Relaxed surfaces of Pd13Ca2Si2Mg (P4mm)

Miller indices refer to the conventional cell with roughly a = 4.0 Å, c = 18.1 Å. A slab's termination, or an adsorbate's site, needn't be the most stable one. Unless it was free, the lattice is the bulk crystal's, which may come from another functional.

A (001) slab (4 Ca, 2 Mg, 26 Pd and 4 Si atoms), relaxed in r2SCAN with the first 16 atoms held:
36
Lattice="5.6349 0 0 0 5.6349 0 0 0 31.0513" pbc="T T F"
Pd 0 0 12.321
Mg 2.817 0 12.273
Mg 0 2.817 12.273
Pd 2.817 2.817 12.321
Pd 1.409 1.409 14.234
Pd 4.226 1.409 14.234
Pd 1.409 4.226 14.234
Pd 4.226 4.226 14.234
Pd 0 0 16.377
Ca 2.817 0 16.389
Ca 0 2.817 16.389
Pd 2.817 2.817 16.377
Pd 1.409 1.409 18.558
Pd 4.226 1.409 18.558
Pd 1.409 4.226 18.558
Pd 4.226 4.226 18.558
Pd 1.815 1.003 7.64
Pd 4.632 1.815 7.64
Pd 1.003 3.82 7.64
Pd 3.82 4.632 7.64
Si 0 0 8.895
Si 2.817 2.817 8.895
Pd 4.13 1.312 10.302
Pd 1.312 1.505 10.302
Pd 4.323 4.13 10.302
Pd 1.505 4.323 10.302
Si 0 0 19.923
Si 2.817 2.817 19.923
Pd 1.41 1.408 21.364
Pd 4.227 1.41 21.364
Pd 1.408 4.225 21.364
Pd 4.225 4.227 21.364
Pd 0 0 23.291
Pd 2.817 2.817 23.291
Ca 2.817 0 23.67
Ca 0 2.817 23.67

A (001) slab (4 Ca, 2 Mg, 26 Pd and 4 Si atoms), relaxed in r2SCAN with the first 16 atoms held:
36
Lattice="5.6349 0 0 0 5.6349 0 0 0 31.0582" pbc="T T F"
Pd 1.409 1.409 12.506
Pd 4.226 1.409 12.506
Pd 1.409 4.226 12.506
Pd 4.226 4.226 12.506
Pd 0 0 14.507
Mg 2.817 0 14.46
Mg 0 2.817 14.46
Pd 2.817 2.817 14.507
Pd 1.409 1.409 16.421
Pd 4.226 1.409 16.421
Pd 1.409 4.226 16.421
Pd 4.226 4.226 16.421
Pd 0 0 18.563
Ca 2.817 0 18.575
Ca 0 2.817 18.575
Pd 2.817 2.817 18.563
Ca 2.817 0 7.377
Ca 0 2.817 7.377
Pd 0 0 7.765
Pd 2.817 2.817 7.765
Pd 1.408 1.409 9.7
Pd 4.226 1.408 9.7
Pd 1.409 4.227 9.7
Pd 4.227 4.226 9.7
Si 0 0 11.134
Si 2.817 2.817 11.134
Pd 1.474 1.344 20.764
Pd 4.291 1.474 20.764
Pd 1.344 4.161 20.764
Pd 4.161 4.291 20.764
Si 0 0 22.178
Si 2.817 2.817 22.178
Pd 3.821 1.003 23.441
Pd 1.003 1.814 23.441
Pd 4.632 3.821 23.441
Pd 1.814 4.632 23.441

A (115) slab (10 Ca, 5 Mg, 65 Pd and 10 Si atoms), relaxed in r2SCAN with the first 18 atoms held:
90
Lattice="5.6349 0 0 2.8175 23.0269 0 0 0 24.5176" pbc="T T F"
Pd 1.409 6.99 11.967
Pd 4.226 6.99 11.967
Mg 2.817 9.397 12.049
Pd 4.226 20.896 12.037
Pd 7.044 20.896 12.037
Pd 5.635 9.435 12.078
Pd 4.226 11.81 12.134
Pd 7.044 11.81 12.134
Si 2.817 5.013 12.219
Ca 2.817 0.455 12.256
Pd 5.635 0.452 12.254
Pd 2.817 14.367 12.33
Ca 5.635 14.376 12.337
Si 5.635 18.921 12.29
Pd 1.409 3.044 12.477
Pd 4.226 3.044 12.477
Pd 4.226 16.954 12.55
Pd 7.044 16.954 12.55
Ca 2.817 3.902 7.533
Pd 1.381 1.251 7.644
Pd 4.254 1.251 7.644
Pd 1.383 10.351 7.569
Pd 4.252 10.351 7.569
Ca 5.635 17.88 7.623
Mg 2.817 12.769 7.7
Pd 5.635 12.807 7.686
Pd 4.216 15.213 7.771
Pd 7.054 15.213 7.771
Pd 5.635 4.018 7.878
Si 2.817 8.466 7.909
Pd 2.817 17.914 7.942
Pd 1.381 6.538 7.995
Pd 4.254 6.538 7.995
Si 5.635 22.394 7.988
Pd 4.192 20.469 8.079
Pd 7.077 20.469 8.079
Pd 1.385 8.68 9.792
Pd 4.25 8.68 9.792
Mg 5.635 11.127 9.848
Pd 2.817 2.208 9.942
Pd 2.817 11.107 9.853
Pd 4.218 13.518 9.949
Pd 7.052 13.518 9.949
Pd 4.204 22.624 9.875
Pd 7.066 22.624 9.875
Ca 5.635 2.207 10.043
Si 5.635 6.693 9.998
Pd 5.635 16.17 10.031
Ca 2.817 16.113 10.119
Si 2.817 20.635 10.077
Pd 1.438 4.76 10.21
Pd 4.197 4.76 10.21
Pd 4.247 18.684 10.284
Pd 7.023 18.684 10.284
Pd 1.4 5.284 14.176
Pd 4.235 5.284 14.176
Pd 2.817 7.737 14.267
Mg 5.635 7.703 14.269
Pd 4.253 19.179 14.304
Pd 7.017 19.179 14.304
Si 5.635 3.303 14.439
Pd 1.377 10.131 14.377
Pd 4.258 10.131 14.377
Si 2.817 17.231 14.513
Ca 2.817 21.73 14.472
Pd 1.383 1.319 14.641
Pd 4.252 1.319 14.641
Pd 5.635 12.634 14.642
Ca 2.817 12.654 14.55
Pd 5.635 21.726 14.572
Pd 4.204 15.249 14.716
Pd 7.066 15.249 14.716
Pd 1.401 3.521 16.403
Pd 4.234 3.521 16.403
Mg 2.817 5.946 16.414
Si 2.817 1.564 16.514
Pd 5.635 5.989 16.472
Pd 1.412 8.371 16.524
Pd 4.223 8.371 16.524
Pd 4.197 17.4 16.514
Pd 7.073 17.4 16.514
Si 5.635 15.477 16.601
Pd 2.817 19.92 16.634
Pd 2.817 10.854 16.707
Pd 4.202 22.698 16.868
Pd 7.068 22.698 16.868
Pd 4.193 13.606 16.951
Pd 7.077 13.606 16.951
Ca 5.635 20.028 16.976
Ca 5.635 10.974 17.067

A (113) slab (8 Ca, 4 Mg, 52 Pd and 8 Si atoms), relaxed in r2SCAN with the first 28 atoms held:
72
Lattice="5.6349 0 0 2.8175 20.0805 0 0 0 25.0152" pbc="T T F"
Pd 4.226 17.101 10.802
Pd 7.044 17.101 10.802
Pd 2.817 7.239 10.884
Ca 5.635 7.242 10.885
Pd 1.409 4.672 11.246
Pd 4.226 4.672 11.246
Mg 2.817 14.729 11.254
Pd 5.635 14.773 11.274
Pd 4.226 12.364 11.709
Pd 7.044 12.364 11.709
Si 5.635 2.803 11.932
Si 2.817 10.492 12.394
Pd 1.409 0.942 12.621
Pd 4.226 0.942 12.621
Ca 2.817 18.462 12.986
Pd 5.635 18.451 12.981
Pd 1.409 8.63 13.082
Pd 4.226 8.63 13.082
Ca 2.817 6.056 13.441
Pd 5.635 6.053 13.44
Pd 4.226 15.915 13.357
Pd 7.044 15.915 13.357
Pd 1.409 3.486 13.802
Pd 4.226 3.486 13.802
Mg 5.635 13.543 13.81
Pd 2.817 13.587 13.83
Pd 4.226 11.178 14.265
Pd 7.044 11.178 14.265
Pd 1.419 3.338 7.636
Pd 4.215 3.338 7.636
Ca 5.635 0.734 7.664
Pd 2.817 0.846 7.916
Ca 2.817 8.394 8.144
Pd 4.232 11.023 8.099
Pd 7.038 11.023 8.099
Pd 4.241 18.31 8.32
Pd 7.029 18.31 8.32
Pd 5.635 8.56 8.391
Pd 1.377 5.908 8.73
Pd 4.258 5.908 8.73
Pd 2.817 15.96 8.74
Mg 5.635 15.92 8.771
Pd 4.198 13.578 9.174
Pd 7.072 13.578 9.174
Si 2.817 4.048 9.398
Si 5.635 11.718 9.866
Pd 1.399 2.121 10.072
Pd 4.235 2.121 10.072
Pd 2.817 19.697 10.362
Ca 5.635 19.652 10.445
Pd 1.42 9.801 10.538
Pd 4.215 9.801 10.538
Si 2.817 1.593 14.453
Si 5.635 9.29 14.936
Pd 4.25 19.762 15.152
Pd 7.02 19.762 15.152
Pd 2.817 17.217 15.493
Pd 1.384 7.39 15.622
Pd 4.251 7.39 15.622
Pd 2.817 4.84 15.938
Pd 4.209 14.75 15.857
Pd 7.061 14.75 15.857
Ca 5.635 17.286 15.855
Pd 1.466 2.322 16.31
Pd 4.169 2.322 16.31
Ca 5.635 4.885 16.286
Mg 2.817 12.372 16.305
Pd 5.635 12.46 16.319
Si 5.635 0.586 16.698
Pd 4.268 10.057 16.788
Pd 7.002 10.057 16.788
Si 2.817 8.315 17.158

A (100) slab (6 Ca, 3 Mg, 39 Pd and 6 Si atoms), relaxed in r2SCAN with the first 18 atoms held:
54
Lattice="3.9845 0 0 0 18.2149 0 0 0 24.9813" pbc="T T F"
Pd 0 2.126 11.495
Pd 1.992 4.308 11.495
Si 0 5.704 11.495
Pd 1.992 7.111 11.495
Pd 0 9.288 11.495
Pd 1.992 11.475 11.495
Si 0 12.874 11.495
Pd 1.992 14.284 11.495
Pd 0 16.286 11.495
Pd 1.992 18.199 11.495
Ca 1.992 2.138 13.487
Pd 0 4.308 13.487
Pd 0 7.111 13.487
Ca 1.992 9.291 13.487
Pd 0 11.475 13.487
Pd 0 14.284 13.487
Mg 1.992 16.238 13.487
Pd 0 18.199 13.487
Pd 0 2.232 7.478
Pd 1.992 4.324 7.479
Pd 1.992 7.106 7.469
Pd 0 9.289 7.478
Pd 1.992 11.473 7.46
Si 0 5.713 7.597
Si 0 12.854 7.613
Pd 1.992 14.252 7.576
Pd 0 16.232 7.589
Pd 1.992 18.212 7.601
Pd 0 -0.001 9.516
Ca 1.992 2.137 9.463
Pd 0 4.3 9.515
Pd 0 7.136 9.51
Ca 1.992 9.287 9.453
Pd 0 11.434 9.513
Pd 0 14.284 9.539
Mg 1.992 16.277 9.511
Si 0 5.708 15.433
Pd 1.992 14.229 15.438
Pd 0 16.258 15.433
Pd 1.992 0.04 15.474
Pd 1.992 4.288 15.517
Pd 1.992 7.134 15.513
Pd 1.992 11.412 15.53
Si 0 12.846 15.454
Pd 0 2.154 15.616
Pd 0 9.282 15.614
Mg 1.992 16.238 17.313
Pd 0 18.166 17.339
Pd 0 4.342 17.401
Pd 0 7.077 17.409
Pd 0 11.502 17.423
Pd 0 14.294 17.38
Ca 1.992 2.102 17.685
Ca 1.992 9.279 17.675
